Relaxed surfaces of CsMn4SbS3 (Cmcm)

Miller indices refer to the conventional cell with roughly a = 6.0 Å, b = 16.2 Å, c = 12.0 Å. A slab's termination, or an adsorbate's site, needn't be the most stable one. Unless it was free, the lattice is the bulk crystal's, which may come from another functional.

A (010) slab (8 Cs, 32 Mn, 24 S and 8 Sb atoms), relaxed in r2SCAN:
72
Lattice="11.5709 0 0 0 11.7708 0 0 0 32.4836" pbc="T T F"
Cs 5.786 0.404 8.699
Cs 0 5.482 8.699
Sb 0 8.85 10.242
Sb 5.786 8.807 10.242
S 2.942 0.127 10.938
S 8.629 0.127 10.938
S 2.844 5.758 10.938
S 8.727 5.758 10.938
S 5.786 2.907 11.062
S 0 2.978 11.062
Mn 1.428 7.388 12.044
Mn 4.329 7.362 11.999
Mn 7.242 7.362 11.999
Mn 10.143 7.388 12.045
Mn 1.457 10.295 11.999
Mn 4.358 10.269 12.044
Mn 7.213 10.269 12.045
Mn 10.114 10.295 11.999
Mn 1.458 1.484 12.286
Mn 10.113 1.484 12.286
Mn 4.328 4.402 12.286
Mn 7.243 4.402 12.286
Mn 4.353 1.45 12.373
Mn 7.218 1.45 12.374
Mn 1.432 4.436 12.373
Mn 10.139 4.436 12.374
S 2.893 8.828 13.309
S 8.678 8.828 13.309
S 5.785 5.998 13.379
S 0 11.658 13.379
S 0 6.037 13.477
S 5.785 11.619 13.477
Sb 2.893 2.943 14.059
Sb 8.678 2.943 14.059
Cs 2.862 0 16.242
Cs 8.71 0 16.242
Cs 2.923 5.885 16.242
Cs 8.646 5.885 16.242
Sb 2.893 8.828 18.425
Sb 8.678 8.828 18.425
S 5.785 0.152 19.007
S 0 5.734 19.007
S 0 0.112 19.104
S 5.785 5.773 19.104
S 2.893 2.943 19.175
S 8.678 2.943 19.174
Mn 1.432 7.335 20.11
Mn 10.139 7.335 20.11
Mn 4.353 10.321 20.11
Mn 7.218 10.321 20.11
Mn 4.328 7.369 20.198
Mn 7.243 7.369 20.197
Mn 1.458 10.287 20.198
Mn 10.113 10.287 20.197
Mn 4.358 1.502 20.439
Mn 7.213 1.502 20.439
Mn 1.428 4.383 20.439
Mn 10.143 4.383 20.439
Mn 1.457 1.476 20.484
Mn 10.114 1.476 20.484
Mn 4.329 4.409 20.484
Mn 7.242 4.409 20.484
S 0 8.792 21.421
S 5.786 8.864 21.421
S 2.844 6.013 21.546
S 8.727 6.013 21.546
S 2.942 11.644 21.546
S 8.629 11.644 21.546
Sb 0 2.921 22.241
Sb 5.786 2.964 22.241
Cs 0 6.289 23.784
Cs 5.786 11.367 23.784

A (010) slab (4 Cs, 16 Mn, 12 S and 4 Sb atoms), relaxed in r2SCAN with the first 14 atoms held:
36
Lattice="5.7855 0 0 0 11.7708 0 0 0 30.2614" pbc="T T F"
Cs 2.893 0 14.02
Cs 2.893 5.885 14.02
Sb 2.893 8.828 16.242
S 0 0.075 16.789
S 2.893 2.943 16.828
S 0 5.81 16.789
Mn 1.44 7.363 17.972
Mn 4.345 7.363 17.972
Mn 1.44 10.293 17.972
Mn 4.345 10.293 17.972
Mn 1.453 1.478 18.119
Mn 4.333 1.478 18.119
Mn 1.453 4.408 18.119
Mn 4.333 4.408 18.119
Sb 0 8.828 8.359
S 2.893 0.056 9.009
S 2.893 5.83 9.009
S 0 2.943 9.053
Mn 1.452 7.374 10.127
Mn 4.334 7.374 10.127
Mn 1.451 10.282 10.127
Mn 4.334 10.282 10.127
Mn 1.429 1.462 10.281
Mn 4.356 1.462 10.281
Mn 1.43 4.423 10.281
Mn 4.356 4.423 10.281
S 2.893 8.828 11.441
S 0 5.98 11.479
S 0 11.676 11.479
Sb 2.893 2.943 12.002
S 2.893 5.97 19.328
S 0 8.828 19.284
S 2.893 11.686 19.328
Sb 0 2.943 19.89
Cs 0.002 6.217 21.567
Cs 5.784 11.439 21.567
